Relaxed structures from a DFT study of the Al vacancy on Au-terminated fluorite AuAl2(100)

They can include metastable forms and reference structures, such as a clean host or a free molecule. Learned potentials proposed many of the starting structures, and made any amorphous part.

A slab (Al47Au32), relaxed in r2SCAN with the first 32 atoms held:
79
Lattice="8.5024 -8.5024 0 8.5024 8.5024 0 0 0 24" pbc="T T F"
Au 6.377 -6.377 6.5
Au 2.126 -2.126 6.5
Au 6.377 -2.126 6.5
Au 10.628 -2.126 6.5
Au 2.126 2.126 6.5
Au 6.377 2.126 6.5
Au 10.628 2.126 6.5
Au 6.377 6.377 6.5
Al 8.502 -6.377 8.003
Al 6.377 -4.251 8.003
Al 10.628 -4.251 8.003
Al 4.251 -2.126 8.003
Al 8.502 -2.126 8.003
Al 12.754 -2.126 8.003
Al 2.126 0 8.003
Al 6.377 0 8.003
Al 10.628 0 8.003
Al 14.879 0 8.003
Al 4.251 2.126 8.003
Al 8.502 2.126 8.003
Al 12.754 2.126 8.003
Al 6.377 4.251 8.003
Al 10.628 4.251 8.003
Al 8.502 6.377 8.003
Au 4.251 -4.251 9.506
Au 8.502 -4.251 9.506
Au 0 0 9.506
Au 4.251 0 9.506
Au 8.502 0 9.506
Au 12.754 0 9.506
Au 4.251 4.251 9.506
Au 8.502 4.251 9.506
Al 8.493 -6.377 10.966
Al 6.375 -4.253 11.028
Al 10.628 -4.212 11.021
Al 4.258 -2.117 11.013
Al 8.495 -2.134 11.013
Al 12.761 -2.134 11.012
Al 2.126 -0.04 11.021
Al 6.378 0.002 11.028
Al 10.628 0.039 10.992
Al 14.877 0.002 11.028
Al 4.26 2.126 10.966
Al 8.489 2.126 11.01
Al 12.766 2.126 11.01
Al 6.378 4.249 11.028
Al 10.628 4.211 10.992
Al 8.495 6.385 11.013
Au 2.125 2.125 12.382
Au 6.377 -2.125 12.485
Au 10.628 -2.061 12.487
Au 6.377 2.126 12.526
Au 10.627 2.125 12.512
Au 14.877 2.126 12.526
Au 10.628 6.311 12.486
Au 6.377 6.377 12.484
Al 8.524 -6.376 13.812
Al 4.228 2.125 13.812
Al 4.255 -2.155 13.954
Al 8.498 -2.096 13.954
Al 12.758 -2.095 13.953
Al 8.494 2.126 13.976
Al 12.76 2.125 13.976
Al 8.498 6.347 13.953
Al 6.659 -4.206 14.095
Al 6.093 -0.044 14.095
Al 10.628 0.001 14.098
Al 15.162 -0.045 14.095
Al 10.626 4.25 14.098
Al 6.092 4.296 14.095
Au 9.132 -4.278 15.022
Au 12.12 -4.277 15.019
Au 0.631 0.027 15.02
Au 3.618 0.027 15.021
Au 4.401 -4.268 15.274
Au 8.351 0.017 15.274
Au 12.905 0.017 15.275
Au 8.348 4.235 15.274
Al 2.125 2.126 15.498

A slab (Al47Au32), relaxed in r2SCAN with the first 32 atoms held:
79
Lattice="8.5024 -8.5024 0 8.5024 8.5024 0 0 0 24" pbc="T T F"
Au 6.377 -6.377 6.5
Au 2.126 -2.126 6.5
Au 6.377 -2.126 6.5
Au 10.628 -2.126 6.5
Au 2.126 2.126 6.5
Au 6.377 2.126 6.5
Au 10.628 2.126 6.5
Au 6.377 6.377 6.5
Al 8.502 -6.377 8.003
Al 6.377 -4.251 8.003
Al 10.628 -4.251 8.003
Al 4.251 -2.126 8.003
Al 8.502 -2.126 8.003
Al 12.754 -2.126 8.003
Al 2.126 0 8.003
Al 6.377 0 8.003
Al 10.628 0 8.003
Al 14.879 0 8.003
Al 4.251 2.126 8.003
Al 8.502 2.126 8.003
Al 12.754 2.126 8.003
Al 6.377 4.251 8.003
Al 10.628 4.251 8.003
Al 8.502 6.377 8.003
Au 4.251 -4.251 9.506
Au 8.502 -4.251 9.506
Au 0 0 9.506
Au 4.251 0 9.506
Au 8.502 0 9.506
Au 12.754 0 9.506
Au 4.251 4.251 9.506
Au 8.502 4.251 9.506
Al 8.502 -6.383 10.985
Al 6.375 -4.238 11.007
Al 10.629 -4.204 11.004
Al 4.247 -2.11 11.003
Al 8.504 -2.117 11.012
Al 12.765 -2.118 11.008
Al 6.379 0 11.015
Al 10.63 0 11.014
Al 14.878 0 11.018
Al 4.247 2.11 11.003
Al 8.504 2.117 11.012
Al 12.765 2.118 11.008
Al 6.375 4.239 11.007
Al 10.629 4.204 11.005
Al 8.502 6.383 10.985
Al 2.116 0 11.073
Au 6.389 -6.361 12.487
Au 10.622 -6.303 12.468
Au 6.378 -2.121 12.51
Au 10.638 -2.103 12.524
Au 6.378 2.122 12.51
Au 10.638 2.103 12.524
Au 10.622 6.302 12.468
Au 6.388 6.362 12.487
Al 4.229 -2.195 13.933
Al 4.229 2.196 13.933
Al 8.5 -6.27 13.965
Al 6.38 -4.252 14.017
Al 10.626 -4.232 14.035
Al 8.5 -2.081 13.977
Al 12.786 -2.11 13.974
Al 15.299 0 14.009
Al 8.501 2.081 13.977
Al 12.787 2.11 13.974
Al 10.626 4.231 14.036
Al 6.379 4.252 14.017
Al 8.499 6.27 13.965
Au 1.071 0 14.126
Al 6.216 0 14.071
Al 10.711 0 14.096
Au 3.847 0 14.996
Au 13.04 0 15.241
Au 12.761 -4.214 15.342
Au 8.453 0 15.311
Au 12.761 4.214 15.342
Au 8.495 -4.175 15.355
Au 8.495 4.175 15.355

A slab (Al47Au32), relaxed in r2SCAN with the first 32 atoms held:
79
Lattice="8.5024 -8.5024 0 8.5024 8.5024 0 0 0 24" pbc="T T F"
Au 6.377 -6.377 6.5
Au 2.126 -2.126 6.5
Au 6.377 -2.126 6.5
Au 10.628 -2.126 6.5
Au 2.126 2.126 6.5
Au 6.377 2.126 6.5
Au 10.628 2.126 6.5
Au 6.377 6.377 6.5
Al 8.502 -6.377 8.003
Al 6.377 -4.251 8.003
Al 10.628 -4.251 8.003
Al 4.251 -2.126 8.003
Al 8.502 -2.126 8.003
Al 12.754 -2.126 8.003
Al 2.126 0 8.003
Al 6.377 0 8.003
Al 10.628 0 8.003
Al 14.879 0 8.003
Al 4.251 2.126 8.003
Al 8.502 2.126 8.003
Al 12.754 2.126 8.003
Al 6.377 4.251 8.003
Al 10.628 4.251 8.003
Al 8.502 6.377 8.003
Au 4.251 -4.251 9.506
Au 8.502 -4.251 9.506
Au 0 0 9.506
Au 4.251 0 9.506
Au 8.502 0 9.506
Au 12.754 0 9.506
Au 4.251 4.251 9.506
Au 8.502 4.251 9.506
Al 8.516 -6.388 11.001
Al 6.377 -4.251 10.992
Al 10.628 -4.233 11.032
Al 4.237 -2.114 11.001
Al 8.511 -2.121 10.994
Al 12.745 -2.122 10.994
Al 6.381 0 11.013
Al 10.628 0 11.013
Al 14.875 0 11.013
Al 4.237 2.114 11.001
Al 8.511 2.122 10.994
Al 12.745 2.121 10.994
Al 10.628 4.233 11.032
Al 6.377 4.251 10.992
Al 8.516 6.388 11.001
Al 2.126 0 11.07
Au 6.364 -6.358 12.473
Au 10.628 -6.328 12.542
Au 6.39 -2.144 12.473
Au 10.628 -2.105 12.515
Au 6.39 2.144 12.473
Au 10.628 2.105 12.515
Au 10.628 6.329 12.542
Au 6.364 6.359 12.473
Al 8.446 -6.208 13.958
Al 6.377 -4.251 14.018
Al 4.308 -2.294 13.958
Al 8.486 -2.07 13.954
Al 12.77 -2.07 13.954
Al 6.084 0 14.014
Al 15.172 0 14.013
Al 8.486 2.07 13.954
Al 12.77 2.07 13.954
Al 4.308 2.294 13.958
Al 6.377 4.251 14.018
Al 8.446 6.208 13.958
Al 10.628 -4.204 14.073
Al 10.628 0 14.102
Al 10.628 4.204 14.074
Au 0.761 0 14.266
Au 3.49 0 14.267
Au 8.323 0 15.279
Au 12.934 0 15.278
Au 8.485 -4.133 15.368
Au 12.771 -4.133 15.367
Au 8.485 4.133 15.368
Au 12.771 4.133 15.368

A slab (Al47Au32), relaxed in r2SCAN with the first 32 atoms held:
79
Lattice="8.5024 -8.5024 0 8.5024 8.5024 0 0 0 24" pbc="T T F"
Au 6.377 -6.377 6.5
Au 2.126 -2.126 6.5
Au 6.377 -2.126 6.5
Au 10.628 -2.126 6.5
Au 2.126 2.126 6.5
Au 6.377 2.126 6.5
Au 10.628 2.126 6.5
Au 6.377 6.377 6.5
Al 8.502 -6.377 8.003
Al 6.377 -4.251 8.003
Al 10.628 -4.251 8.003
Al 4.251 -2.126 8.003
Al 8.502 -2.126 8.003
Al 12.754 -2.126 8.003
Al 2.126 0 8.003
Al 6.377 0 8.003
Al 10.628 0 8.003
Al 14.879 0 8.003
Al 4.251 2.126 8.003
Al 8.502 2.126 8.003
Al 12.754 2.126 8.003
Al 6.377 4.251 8.003
Al 10.628 4.251 8.003
Al 8.502 6.377 8.003
Au 4.251 -4.251 9.506
Au 8.502 -4.251 9.506
Au 0 0 9.506
Au 4.251 0 9.506
Au 8.502 0 9.506
Au 12.754 0 9.506
Au 4.251 4.251 9.506
Au 8.502 4.251 9.506
Al 8.494 -6.396 11.004
Al 6.377 -4.251 11.012
Al 10.628 -4.197 10.987
Al 4.26 -2.107 11.003
Al 8.5 -2.118 11.018
Al 12.756 -2.118 11.018
Al 6.384 0 11.005
Al 10.628 0 11.015
Al 14.872 0 11.005
Al 4.26 2.106 11.003
Al 8.5 2.118 11.018
Al 12.756 2.118 11.018
Al 10.628 4.197 10.987
Al 6.377 4.251 11.012
Al 8.494 6.396 11.003
Al 2.126 0 11.072
Au 10.628 -6.312 12.447
Au 10.628 6.312 12.447
Au 6.382 -2.126 12.51
Au 10.628 -2.119 12.533
Au 14.874 -2.126 12.511
Au 6.382 2.125 12.511
Au 10.628 2.119 12.533
Au 14.874 2.125 12.511
Al 8.544 -6.369 13.938
Al 4.21 -2.134 13.937
Al 4.21 2.133 13.938
Al 8.544 6.369 13.938
Al 6.377 -4.251 14.004
Al 10.628 -4.269 14.021
Al 8.492 -2.133 14.023
Al 12.764 -2.133 14.023
Al 6.314 0 14.009
Al 10.628 0 14.035
Al 14.943 0 14.009
Al 8.492 2.133 14.023
Al 12.764 2.133 14.023
Al 6.377 4.251 14.004
Al 10.628 4.27 14.021
Au 0.131 0 15.196
Au 4.12 0 15.196
Au 8.496 -4.268 15.344
Au 4.257 -4.234 15.344
Au 8.466 0 15.327
Au 12.79 0 15.327
Au 4.257 4.234 15.344
Au 8.496 4.268 15.344

A slab (Al47Au32), relaxed in r2SCAN with the first 32 atoms held:
79
Lattice="8.5024 -8.5024 0 8.5024 8.5024 0 0 0 24" pbc="T T F"
Au 6.377 -6.377 6.5
Au 2.126 -2.126 6.5
Au 6.377 -2.126 6.5
Au 10.628 -2.126 6.5
Au 2.126 2.126 6.5
Au 6.377 2.126 6.5
Au 10.628 2.126 6.5
Au 6.377 6.377 6.5
Al 8.502 -6.377 8.003
Al 6.377 -4.251 8.003
Al 10.628 -4.251 8.003
Al 4.251 -2.126 8.003
Al 8.502 -2.126 8.003
Al 12.754 -2.126 8.003
Al 2.126 0 8.003
Al 6.377 0 8.003
Al 10.628 0 8.003
Al 14.879 0 8.003
Al 4.251 2.126 8.003
Al 8.502 2.126 8.003
Al 12.754 2.126 8.003
Al 6.377 4.251 8.003
Al 10.628 4.251 8.003
Al 8.502 6.377 8.003
Au 4.251 -4.251 9.506
Au 8.502 -4.251 9.506
Au 0 0 9.506
Au 4.251 0 9.506
Au 8.502 0 9.506
Au 12.754 0 9.506
Au 4.251 4.251 9.506
Au 8.502 4.251 9.506
Al 8.5 -6.395 11.019
Al 6.387 -4.259 10.992
Al 10.616 -4.231 10.961
Al 4.23 -2.105 10.999
Al 8.493 -2.115 11.019
Al 12.753 -2.119 11.023
Al 2.106 -0.016 11.03
Al 6.389 -0.008 11.02
Al 10.623 -0.015 11.021
Al 14.892 -0.009 11.031
Al 4.277 2.108 10.966
Al 8.506 2.115 11.02
Al 12.753 2.12 11.009
Al 6.381 4.239 11.024
Al 10.625 4.208 10.995
Al 8.483 6.387 11.011
Au 2.15 2.145 12.4
Au 6.377 -6.374 12.497
Au 6.351 -2.136 12.459
Au 10.626 -2.131 12.529
Au 6.399 2.115 12.528
Au 10.639 2.111 12.523
Au 10.61 6.336 12.474
Au 6.363 6.357 12.501
Al 4.275 2.115 13.847
Al 10.619 -4.234 13.897
Al 6.295 -4.236 13.957
Al 8.434 -2.505 14.004
Al 4.232 -2.161 13.954
Al 15.152 0.047 14.013
Al 12.774 2.097 14.013
Al 10.58 4.25 14.002
Al 8.521 6.455 14.001
Al 12.792 -2.213 14.059
Al 6.094 -0.069 14.06
Al 10.637 -0.026 14.072
Al 8.497 2.025 14.06
Al 6.309 4.282 14.064
Au 8.484 -5.342 14.465
Au 0.581 0.308 14.661
Au 3.578 0.029 14.958
Au 8.365 -0.251 15.153
Au 12.903 -0.044 15.255
Au 8.461 4.245 15.299
Au 12.694 4.228 15.334
Au 4.106 4.091 15.378
Al 2.176 2.157 15.581

A slab (Al47Au32), relaxed in r2SCAN with the first 32 atoms held:
79
Lattice="8.5024 -8.5024 0 8.5024 8.5024 0 0 0 24" pbc="T T F"
Au 6.377 -6.377 6.5
Au 2.126 -2.126 6.5
Au 6.377 -2.126 6.5
Au 10.628 -2.126 6.5
Au 2.126 2.126 6.5
Au 6.377 2.126 6.5
Au 10.628 2.126 6.5
Au 6.377 6.377 6.5
Al 8.502 -6.377 8.003
Al 6.377 -4.251 8.003
Al 10.628 -4.251 8.003
Al 4.251 -2.126 8.003
Al 8.502 -2.126 8.003
Al 12.754 -2.126 8.003
Al 2.126 0 8.003
Al 6.377 0 8.003
Al 10.628 0 8.003
Al 14.879 0 8.003
Al 4.251 2.126 8.003
Al 8.502 2.126 8.003
Al 12.754 2.126 8.003
Al 6.377 4.251 8.003
Al 10.628 4.251 8.003
Al 8.502 6.377 8.003
Au 4.251 -4.251 9.506
Au 8.502 -4.251 9.506
Au 0 0 9.506
Au 4.251 0 9.506
Au 8.502 0 9.506
Au 12.754 0 9.506
Au 4.251 4.251 9.506
Au 8.502 4.251 9.506
Al 8.464 -6.377 11.02
Al 6.385 -4.244 11.013
Al 10.628 -4.243 10.966
Al 4.249 -2.127 11.029
Al 8.504 -2.124 11.029
Al 12.752 -2.124 11.028
Al 2.126 -0.009 10.966
Al 6.368 -0.007 11.013
Al 10.628 -0.013 11.01
Al 14.888 -0.007 11.013
Al 4.29 2.126 11.021
Al 8.542 2.126 10.992
Al 12.714 2.126 10.992
Al 6.369 4.259 11.013
Al 10.628 4.263 11.01
Al 8.504 6.375 11.029
Au 2.125 2.125 12.382
Au 6.377 -2.125 12.485
Au 10.628 -2.125 12.526
Au 6.442 2.126 12.486
Au 10.628 2.125 12.513
Au 14.815 2.126 12.485
Au 6.377 6.377 12.485
Au 10.628 6.375 12.526
Al 10.628 -4.274 13.812
Al 2.125 0.022 13.812
Al 6.347 -4.247 13.953
Al 6.405 -0.003 13.954
Al 10.628 -0.009 13.976
Al 14.851 -0.003 13.954
Al 6.407 4.256 13.954
Al 10.628 4.258 13.976
Al 8.458 -2.409 14.095
Al 12.798 -2.41 14.094
Al 4.295 -1.843 14.095
Al 8.503 2.125 14.098
Al 12.754 2.125 14.097
Al 8.457 6.66 14.095
Au 8.53 -7.871 15.022
Au 8.529 -4.884 15.021
Au 4.223 0.63 15.023
Au 4.225 3.618 15.02
Au 4.235 -4.101 15.274
Au 8.518 -0.152 15.274
Au 12.738 -0.152 15.274
Au 8.519 4.402 15.275
Al 2.126 2.125 15.498

A slab (Al47Au32), relaxed in r2SCAN with the first 32 atoms held:
79
Lattice="8.5024 -8.5024 0 8.5024 8.5024 0 0 0 24" pbc="T T F"
Au 6.377 -6.377 6.5
Au 2.126 -2.126 6.5
Au 6.377 -2.126 6.5
Au 10.628 -2.126 6.5
Au 2.126 2.126 6.5
Au 6.377 2.126 6.5
Au 10.628 2.126 6.5
Au 6.377 6.377 6.5
Al 8.502 -6.377 8.003
Al 6.377 -4.251 8.003
Al 10.628 -4.251 8.003
Al 4.251 -2.126 8.003
Al 8.502 -2.126 8.003
Al 12.754 -2.126 8.003
Al 2.126 0 8.003
Al 6.377 0 8.003
Al 10.628 0 8.003
Al 14.879 0 8.003
Al 4.251 2.126 8.003
Al 8.502 2.126 8.003
Al 12.754 2.126 8.003
Al 6.377 4.251 8.003
Al 10.628 4.251 8.003
Al 8.502 6.377 8.003
Au 4.251 -4.251 9.506
Au 8.502 -4.251 9.506
Au 0 0 9.506
Au 4.251 0 9.506
Au 8.502 0 9.506
Au 12.754 0 9.506
Au 4.251 4.251 9.506
Au 8.502 4.251 9.506
Al 8.487 -6.396 11.03
Al 6.397 -4.272 11
Al 10.61 -4.225 10.966
Al 4.244 -2.116 10.993
Al 8.494 -2.113 11.019
Al 12.741 -2.121 11.023
Al 2.108 -0.001 11.019
Al 6.388 -0.01 11.019
Al 10.618 0.005 11.02
Al 14.89 -0.019 11.01
Al 4.271 2.114 10.961
Al 8.487 2.12 11.021
Al 12.711 2.122 10.994
Al 6.383 4.251 11.023
Al 10.623 4.253 11.01
Al 8.493 6.389 11.031
Au 10.647 -6.351 12.401
Au 6.367 -2.152 12.46
Au 2.13 -2.124 12.497
Au 10.618 -2.102 12.527
Au 14.859 -2.14 12.5
Au 6.371 2.123 12.529
Au 10.614 2.139 12.523
Au 14.839 2.107 12.473
Al 10.618 -4.225 13.846
Al 4.268 2.118 13.899
Al 6.347 -4.273 13.955
Al 4.267 -2.206 13.958
Al 5.997 -0.069 14.004
Al 14.954 0.018 13.998
Al 12.753 2.079 14.002
Al 10.602 4.273 14.013
Al 8.55 6.654 14.012
Al 8.434 -2.404 14.06
Al 12.784 -2.192 14.064
Al 10.526 -0.004 14.059
Al 8.477 2.139 14.072
Al 6.29 4.289 14.059
Au 3.157 -0.018 14.463
Au 8.807 -7.913 14.652
Au 8.535 -4.913 14.969
Au 8.25 -0.133 15.153
Au 12.745 -0.039 15.299
Au 12.734 4.193 15.334
Au 8.459 4.405 15.254
Au 12.594 -4.393 15.377
Al 10.658 -6.325 15.58
